Relaxed point defects in CuMg2AlSe4 (I-42m)

Each is one defect in a periodic cell, named by the atoms that it adds and removes. Nearby atoms may have rearranged, and its site needn't be the most stable one. Unless it was free, the lattice is the bulk crystal's, which may come from another functional.

Al in place of one Mg atom (Al17Cu16Mg31Se64, charge +1), relaxed in r2SCAN:
128
Lattice="0 -11.5329 -11.4971 -11.5329 0 -11.4971 11.5329 0 -11.4971" pbc="T T T"
Al -0.002 -8.656 -31.617
Se 1.347 -10.056 -30.164
Al -0.058 -11.53 -28.747
Se -1.432 -10.102 -27.417
Se 4.335 -10.112 -27.432
Se 1.425 -7.208 -27.419
Mg 2.881 -11.528 -25.872
Mg -0.004 -8.654 -25.854
Mg 5.771 -8.661 -25.864
Mg -2.884 -5.779 -25.871
Se -4.307 -10.064 -24.325
Se 1.464 -10.071 -24.327
Se 7.271 -10.064 -24.291
Se -1.47 -7.237 -24.326
Se 4.3 -7.246 -24.328
Se 1.462 -4.307 -24.332
Al -8.661 -8.709 -22.993
Al -2.883 -8.656 -22.995
Al 2.875 -8.652 -22.996
Cu -5.765 -5.772 -22.992
Cu -0.001 -5.772 -22.989
Cu 5.754 -5.767 -22.995
Al -2.879 -2.888 -22.993
Al 2.884 -2.897 -23.004
Cu 0.009 -0.004 -22.95
Se -7.229 -10.074 -21.657
Se -1.469 -10.069 -21.665
Se 4.292 -10.071 -21.671
Se -4.298 -7.236 -21.67
Se 1.464 -7.238 -21.665
Se 7.222 -7.235 -21.658
Se -1.472 -4.308 -21.665
Se 4.293 -4.305 -21.662
Se 1.464 -1.489 -21.653
Se 10.131 -10.001 -21.577
Mg 2.879 -11.531 -20.119
Mg -5.746 -8.653 -20.122
Mg -0.002 -8.653 -20.12
Mg 5.74 -8.656 -20.121
Mg -8.64 -5.757 -20.097
Mg -2.884 -5.775 -20.118
Mg 2.876 -5.773 -20.121
Mg 0 -2.915 -20.117
Mg 5.764 -2.89 -20.12
Mg -2.898 -0.016 -20.093
Se 10.18 -7.256 -18.668
Se -4.348 -10.124 -18.575
Se 1.414 -10.118 -18.576
Se 7.167 -10.119 -18.587
Se -7.174 -7.188 -18.591
Se -1.419 -7.188 -18.575
Se 4.344 -7.184 -18.574
Se -4.356 -4.358 -18.58
Se 1.417 -4.36 -18.568
Se 7.192 -4.364 -18.573
Se -1.422 -1.431 -18.583
Se 4.337 -1.415 -18.574
Cu 8.646 -8.664 -17.276
Cu -8.652 -8.643 -17.278
Al -11.481 -5.78 -17.253
Al 0 -11.531 -17.248
Cu -2.885 -8.651 -17.239
Cu 2.88 -8.654 -17.238
Al -5.766 -5.768 -17.242
Al -0.005 -5.776 -17.246
Al 5.764 -5.777 -17.248
Cu -8.647 -2.877 -17.238
Cu -2.893 -2.898 -17.237
Cu 2.88 -2.892 -17.232
Cu 8.651 -2.884 -17.236
Al -5.775 -0.007 -17.239
Se 10.122 -4.394 -15.953
Se 1.407 -1.383 -15.951
Se -1.419 -10.12 -15.915
Se 4.347 -10.118 -15.91
Se -4.354 -7.189 -15.912
Se 1.415 -7.187 -15.913
Se 7.193 -7.198 -15.931
Se -7.187 -4.355 -15.919
Se -1.412 -4.352 -15.916
Se 4.352 -4.364 -15.909
Se -4.352 -1.42 -15.918
Se 7.179 -1.414 -15.912
Mg -0.002 -8.654 -14.386
Mg 5.757 -8.648 -14.363
Mg -8.642 -5.77 -14.369
Mg -2.889 -5.76 -14.379
Mg 2.871 -5.772 -14.367
Mg -5.77 -2.888 -14.374
Mg 0.002 -2.881 -14.38
Mg 5.765 -2.887 -14.371
Mg 11.525 -2.895 -14.381
Mg -8.65 -0.015 -14.378
Mg -2.898 -0.006 -14.366
Se 1.446 -10.084 -12.824
Se -1.451 -7.224 -12.825
Se 4.258 -7.244 -12.791
Se -4.304 -4.304 -12.828
Se 1.453 -4.315 -12.811
Se 7.238 -4.301 -12.832
Se -7.238 -1.472 -12.827
Se -1.468 -1.469 -12.833
Se 4.291 -1.471 -12.832
Se 10.077 -1.459 -12.811
Al -2.878 -8.599 -11.496
Cu -0.018 -5.764 -11.458
Al -2.892 -2.88 -11.508
Al 2.875 -2.885 -11.496
Cu -5.763 -0.01 -11.495
Cu -0.005 -0.001 -11.492
Cu 5.762 0.001 -11.494
Se -1.472 -4.287 -10.156
Se 4.289 -4.312 -10.17
Se -4.3 -1.473 -10.164
Se 1.467 -1.466 -10.169
Se 7.242 -1.458 -10.171
Se 1.394 -7.307 -10.081
Mg -2.899 -5.757 -8.652
Mg -8.638 -0.022 -8.651
Mg -0.006 -2.862 -8.624
Mg 5.765 -2.885 -8.625
Mg -2.881 -0.002 -8.626
Se 1.415 -4.345 -7.088
Se -1.421 -1.415 -7.074
Se 4.349 -1.416 -7.083
Al -5.767 0 -5.754
Se 1.406 -1.423 -4.42
Mg -2.874 -0.005 -2.874

One Cu vacancy (Al16Cu15Mg32Se64, charge -1), relaxed in r2SCAN:
127
Lattice="0 -11.5329 -11.4971 -11.5329 0 -11.4971 11.5329 0 -11.4971" pbc="T T T"
Se 1.416 -10.119 -30.102
Cu 2.873 -8.66 -28.754
Se -1.411 -10.123 -27.425
Se 4.349 -10.115 -27.417
Se 1.418 -7.185 -27.417
Mg -0.002 -8.653 -25.878
Mg 5.771 -8.659 -25.864
Mg 2.875 -5.763 -25.864
Se -4.299 -10.068 -24.332
Se 1.467 -10.066 -24.328
Se 7.231 -10.054 -24.319
Se -1.469 -7.239 -24.331
Se 4.293 -7.241 -24.331
Se 1.476 -4.305 -24.321
Al -2.887 -8.651 -23
Al 2.883 -8.651 -22.991
Al 8.651 -8.652 -22.952
Cu -5.767 -5.766 -22.974
Cu -0.003 -5.761 -22.988
Al 2.877 -2.884 -22.953
Se -7.234 -10.052 -21.67
Se -1.472 -10.067 -21.661
Se 4.295 -10.067 -21.657
Se 10.057 -10.057 -21.695
Se -4.296 -7.241 -21.657
Se 1.465 -7.239 -21.658
Se 7.211 -7.213 -21.66
Se -1.484 -4.304 -21.667
Se 4.318 -4.323 -21.661
Se 1.473 -1.478 -21.697
Mg 8.669 -11.503 -20.169
Mg 0.029 -2.868 -20.17
Mg -5.774 -8.659 -20.124
Mg -0.001 -8.654 -20.112
Mg 5.773 -8.648 -20.118
Mg -2.879 -5.764 -20.124
Mg 2.885 -5.763 -20.118
Mg 8.646 -5.774 -20.118
Mg 5.758 -2.889 -20.119
Se -4.35 -10.115 -18.573
Se 1.409 -10.123 -18.564
Se 7.181 -10.129 -18.583
Se -7.182 -7.182 -18.579
Se -1.421 -7.186 -18.572
Se 4.347 -7.186 -18.572
Se 10.128 -7.182 -18.583
Se -4.354 -4.354 -18.577
Se 1.403 -4.354 -18.583
Se 7.183 -4.35 -18.572
Se -1.417 -1.418 -18.603
Se 4.35 -1.406 -18.585
Cu 8.651 -8.651 -17.254
Cu -2.876 -2.875 -17.255
Cu 2.881 -2.883 -17.255
Al 0 -0.002 -17.281
Al 5.765 -11.531 -17.247
Cu -2.876 -8.659 -17.222
Cu 2.88 -8.651 -17.226
Al -5.769 -5.768 -17.246
Al 0.001 -5.768 -17.247
Al 5.765 -5.768 -17.248
Al 11.53 -5.767 -17.247
Cu -8.661 -2.874 -17.221
Cu 8.649 -2.883 -17.226
Al 5.764 -0.004 -17.248
Se -1.418 -10.119 -15.887
Se 4.351 -10.129 -15.909
Se -4.355 -7.181 -15.912
Se 1.403 -7.181 -15.909
Se 7.184 -7.185 -15.921
Se -7.182 -4.354 -15.913
Se -1.419 -4.35 -15.919
Se 10.127 -4.353 -15.91
Se 4.348 -4.35 -15.922
Se -4.351 -1.42 -15.919
Se 1.411 -1.413 -15.927
Se 7.178 -1.406 -15.91
Mg 5.76 -8.647 -14.376
Mg -2.878 -5.773 -14.367
Mg 2.885 -5.773 -14.376
Mg 8.646 -5.762 -14.375
Mg -5.774 -2.877 -14.367
Mg 0.001 -2.882 -14.381
Mg 5.771 -2.888 -14.375
Mg -2.882 0.001 -14.382
Mg 2.882 -0.003 -14.381
Mg 2.863 -11.501 -14.322
Mg 0.028 -8.668 -14.322
Mg 11.499 -2.867 -14.32
Mg 8.665 -0.033 -14.321
Se 1.48 -10.049 -12.797
Se -1.481 -7.231 -12.823
Se 4.324 -7.208 -12.834
Se -4.296 -4.295 -12.834
Se 1.467 -4.296 -12.834
Se 7.208 -4.325 -12.833
Se -7.236 -1.482 -12.824
Se -1.469 -1.469 -12.831
Se 4.297 -1.467 -12.833
Se 10.049 -1.482 -12.795
Al 2.884 -8.647 -11.542
Cu -5.768 -5.767 -11.506
Cu 0 -5.773 -11.491
Al -2.886 -2.885 -11.495
Al 2.884 -2.885 -11.502
Al 8.646 -2.886 -11.539
Cu -5.779 -0.001 -11.493
Cu -0.001 -0.001 -11.491
Cu 5.774 -0.001 -11.489
Se 1.481 -7.23 -10.171
Se -1.469 -4.296 -10.162
Se 4.293 -4.294 -10.159
Se -4.3 -1.468 -10.163
Se 1.468 -1.469 -10.164
Se 7.232 -1.482 -10.169
Mg -0.029 -8.668 -8.673
Mg -8.67 -0.033 -8.677
Mg 2.876 -5.771 -8.627
Mg -0.002 -2.883 -8.615
Mg 5.771 -2.877 -8.626
Mg -2.885 -0.004 -8.615
Mg 2.88 0.001 -8.613
Se 1.418 -4.348 -7.075
Se -1.414 -1.413 -7.068
Se 4.347 -1.42 -7.074
Al -0.003 -0.002 -5.716
Se 1.412 -1.416 -4.389

Mg in place of one Al atom (Al15Cu16Mg33Se64, charge -1), relaxed in r2SCAN:
128
Lattice="0 -11.5329 -11.4971 -11.5329 0 -11.4971 11.5329 0 -11.4971" pbc="T T T"
Cu -0.001 -11.529 -34.479
Se 1.498 -10.034 -30.142
Al -5.749 -11.528 -28.743
Mg 0.001 -11.532 -28.745
Cu -2.883 -8.635 -28.726
Al 0.006 -5.779 -28.743
Se 4.349 -10.121 -27.402
Se 1.417 -7.182 -27.402
Se -1.491 -10.036 -27.339
Mg -2.875 -11.496 -25.863
Mg -0.029 -8.653 -25.864
Mg 5.761 -8.654 -25.873
Mg -5.755 -8.646 -25.872
Mg -2.879 -5.774 -25.872
Se -4.313 -10.058 -24.306
Se 1.476 -10.062 -24.327
Se 7.235 -10.059 -24.328
Se -1.469 -7.217 -24.305
Se 4.302 -7.232 -24.323
Se 1.474 -4.296 -24.328
Cu 0.003 -11.531 -22.995
Cu 5.766 -11.52 -22.989
Al 2.882 -8.654 -22.999
Al -2.887 -8.643 -22.995
Cu -5.767 -5.766 -22.991
Cu 0.014 -5.765 -22.989
Cu 5.768 -5.763 -22.987
Se -7.218 -10.057 -21.687
Se -1.469 -10.063 -21.662
Se 4.302 -10.058 -21.659
Se 10.062 -10.059 -21.659
Se -4.301 -7.232 -21.657
Se 1.476 -7.234 -21.661
Se 7.236 -7.233 -21.663
Se -1.472 -4.314 -21.687
Se 4.298 -4.295 -21.664
Se 1.472 -1.467 -21.661
Mg -8.654 -11.492 -20.125
Mg -2.887 -11.528 -20.121
Mg -11.495 -8.653 -20.124
Mg 5.774 -8.652 -20.114
Mg -5.774 -8.649 -20.12
Mg -0.003 -8.643 -20.122
Mg -8.65 -5.775 -20.119
Mg -2.884 -5.756 -20.122
Mg 2.879 -5.758 -20.116
Mg 8.656 -5.771 -20.115
Mg -0.038 -2.875 -20.127
Mg 5.761 -2.877 -20.116
Mg -2.881 -0.034 -20.124
Se -4.355 -10.116 -18.576
Se 1.416 -10.115 -18.579
Se 7.188 -10.117 -18.585
Se -7.172 -7.172 -18.575
Se -1.418 -7.177 -18.578
Se 4.353 -7.177 -18.583
Se 10.125 -7.182 -18.586
Se -4.363 -4.36 -18.578
Se 7.182 -4.351 -18.583
Se 1.409 -4.346 -18.589
Se -1.498 -1.495 -18.647
Se 4.347 -1.41 -18.588
Al -5.767 -5.765 -17.251
Cu -2.903 -2.891 -17.259
Al 0.001 -11.531 -17.248
Cu -8.635 -8.639 -17.249
Cu -2.887 -8.645 -17.24
Cu 2.885 -8.642 -17.24
Al 5.768 -5.764 -17.243
Al -0.005 -5.748 -17.25
Cu -8.643 -2.881 -17.239
Cu 2.888 -2.89 -17.235
Cu 8.648 -2.884 -17.241
Al 5.751 0 -17.248
Se -1.415 -10.117 -15.914
Se 4.356 -10.113 -15.916
Se -4.354 -7.179 -15.91
Se 1.412 -7.173 -15.919
Se 7.174 -7.169 -15.918
Se -7.177 -4.35 -15.909
Se 4.36 -4.359 -15.92
Se 10.121 -4.353 -15.917
Se -1.416 -4.346 -15.909
Se -4.347 -1.408 -15.905
Se 7.178 -1.415 -15.918
Se 1.494 -1.495 -15.844
Mg 2.89 -11.525 -14.371
Mg 0.003 -8.642 -14.373
Mg -8.651 -5.769 -14.375
Mg -2.879 -5.759 -14.378
Mg 2.882 -5.756 -14.378
Mg -5.759 -2.875 -14.376
Mg 0.033 -2.88 -14.371
Mg 5.759 -2.885 -14.376
Mg 11.531 -2.885 -14.371
Mg 2.881 -0.038 -14.367
Mg 8.645 -0.003 -14.372
Se 1.468 -10.061 -12.833
Se -1.473 -7.232 -12.832
Se 4.301 -7.228 -12.841
Se -4.298 -4.297 -12.828
Se 1.471 -4.314 -12.809
Se 7.232 -4.302 -12.84
Se -7.234 -1.469 -12.831
Se -1.469 -1.471 -12.83
Se 4.317 -1.474 -12.807
Se 10.063 -1.468 -12.831
Al -2.877 -8.653 -11.494
Al 2.889 -8.641 -11.503
Cu -0.012 -5.765 -11.492
Al -8.654 -2.875 -11.494
Al -2.877 -2.877 -11.502
Al 2.889 -2.89 -11.498
Al 8.643 -2.889 -11.502
Cu -5.765 -0.008 -11.491
Se 1.472 -7.217 -10.189
Se -1.472 -4.296 -10.163
Se 4.3 -4.302 -10.159
Se -4.297 -1.471 -10.163
Se 1.473 -1.469 -10.164
Se 7.218 -1.472 -10.189
Mg 0.006 -2.886 -8.624
Mg 5.772 -2.881 -8.624
Mg 2.889 -0.001 -8.624
Se 1.42 -4.351 -7.078
Se -1.413 -1.413 -7.083
Se 4.357 -1.411 -7.078
Se 1.417 -1.411 -4.416
